Relaxed structures: SnSb2Te4 on WS2

In the stack, the two sheets are strained by up to about 3% to share a cell.

The stack (S14Sb8Sn4Te16W7), relaxed in r2SCAN+rVV10:
49
Lattice="8.5199 0 0 4.26 7.3785 0 0 0 31.7255" pbc="T T F"
S 3.65 0.701 7.012
S 9.123 1.757 7.016
S 6.087 2.807 7.013
S 3.044 3.868 7.01
S 8.519 4.919 7.018
S 5.478 5.977 7.017
S 10.957 7.026 7.018
W 0 0.001 8.569
W 5.475 1.051 8.562
W 2.432 2.111 8.556
W 7.91 3.163 8.566
W 4.872 4.216 8.558
W 10.347 5.27 8.564
W 7.303 6.325 8.566
S 3.643 0.709 10.105
S 9.13 1.762 10.115
S 6.08 2.804 10.108
S 3.051 3.865 10.098
S 8.521 4.92 10.119
S 5.477 5.97 10.116
S 10.954 7.026 10.119
Te 0.308 0.168 13.624
Te 4.583 0.164 13.631
Te 2.428 3.858 13.641
Te 6.703 3.869 13.628
Sb 4.572 2.629 15.311
Sb 8.831 2.629 15.311
Sb 6.698 6.316 15.307
Sb 10.958 6.322 15.312
Te 2.44 1.402 17.305
Te 6.698 1.399 17.307
Te 4.574 5.088 17.305
Te 8.829 5.089 17.305
Sn 0.31 0.169 19.195
Sn 4.57 0.169 19.194
Sn 2.439 3.858 19.195
Sn 6.699 3.859 19.194
Te 4.57 2.63 21.084
Te 8.831 2.63 21.083
Te 6.7 6.319 21.083
Te 10.96 6.319 21.083
Sb 2.44 1.4 23.083
Sb 6.7 1.399 23.083
Sb 4.57 5.088 23.083
Sb 8.83 5.089 23.083
Te 0.31 0.17 24.759
Te 4.57 0.171 24.76
Te 2.441 3.86 24.759
Te 6.701 3.859 24.76
